Relaxed structures: InOBr on GaSe

In the stack, the two sheets are strained by up to about 3% to share a cell.

The stack (Br20Ga24In20O20Se24), relaxed in r2SCAN+rVV10:
108
Lattice="7.3851 0 0 0 19.9 0 0 0 28.1142" pbc="T T F"
Se 0 2.2 7.003
Se 3.693 2.2 7.003
Se 1.846 5.516 7.003
Se 5.539 5.516 7.003
Se 0.001 8.833 7
Se 3.693 8.833 7
Se 1.846 12.149 7.002
Se 5.538 12.149 7.002
Se 0 15.467 7
Se 3.693 15.467 7
Se 1.846 18.783 7.004
Se 5.539 18.783 7.004
Ga 0 0.01 8.161
Ga 3.692 0.01 8.161
Ga 1.846 3.326 8.162
Ga 5.539 3.326 8.162
Ga 0 6.644 8.16
Ga 3.692 6.644 8.16
Ga 1.847 9.958 8.159
Ga 5.539 9.958 8.159
Ga -0.001 13.277 8.157
Ga 3.692 13.277 8.157
Ga 1.847 16.591 8.16
Ga 5.539 16.591 8.16
Ga 3.692 0.011 10.6
Ga 7.384 0.011 10.6
Ga 1.847 3.326 10.602
Ga 5.539 3.326 10.602
Ga -0.001 6.646 10.597
Ga 3.692 6.646 10.597
Ga 1.847 9.956 10.594
Ga 5.54 9.956 10.594
Ga 3.691 13.282 10.589
Ga 7.383 13.282 10.588
Ga 1.847 16.59 10.597
Ga 5.54 16.59 10.597
Se 1.842 12.15 11.728
Se 5.534 12.15 11.728
Se 0.001 2.199 11.77
Se 3.694 2.199 11.77
Se 1.844 5.522 11.753
Se 5.537 5.522 11.753
Se 0.003 8.837 11.76
Se 3.696 8.837 11.76
Se 0.004 15.462 11.759
Se 3.696 15.462 11.759
Se 1.844 18.775 11.752
Se 5.536 18.775 11.752
Br 2.159 0.18 15.21
Br 5.852 0.18 15.21
Br 2.158 4.143 15.209
Br 5.85 4.143 15.209
Br 2.15 8.128 15.203
Br 5.842 8.128 15.203
Br 2.166 12.109 15.229
Br 5.859 12.109 15.229
Br 2.149 16.093 15.202
Br 5.842 16.093 15.202
In 0.309 0.172 17.148
In 4.001 0.172 17.148
In 0.311 4.15 17.147
In 4.003 4.15 17.147
In 0.309 8.13 17.146
In 4.001 8.13 17.146
In 0.31 16.09 17.145
In 4.003 16.09 17.145
In 0.311 12.111 17.156
In 4.004 12.111 17.156
O 0.311 2.162 17.848
O 4.003 2.162 17.848
O 0.31 6.14 17.846
O 4.003 6.14 17.846
O 0.309 10.119 17.849
O 4.002 10.119 17.849
O 0.311 14.102 17.847
O 4.004 14.102 17.847
O 0.309 18.081 17.846
O 4.002 18.081 17.846
O 2.156 0.171 18.477
O 5.849 0.171 18.477
O 2.158 4.151 18.476
O 5.85 4.151 18.476
O 2.157 8.13 18.475
O 5.85 8.13 18.475
O 2.156 12.111 18.482
O 5.849 12.111 18.482
O 2.158 16.091 18.474
O 5.851 16.091 18.474
In 2.157 2.162 19.177
In 5.85 2.162 19.177
In 2.156 6.139 19.176
In 5.849 6.139 19.176
In 2.155 10.119 19.178
In 5.848 10.119 19.178
In 2.158 14.103 19.177
In 5.85 14.103 19.177
In 2.155 18.081 19.176
In 5.847 18.081 19.176
Br 0.31 2.161 21.113
Br 4.003 2.161 21.113
Br 0.309 6.142 21.112
Br 4.002 6.142 21.112
Br 0.309 10.12 21.114
Br 4.002 10.12 21.114
Br 0.309 14.1 21.113
Br 4.002 14.1 21.113
Br 0.309 18.081 21.112
Br 4.002 18.081 21.112
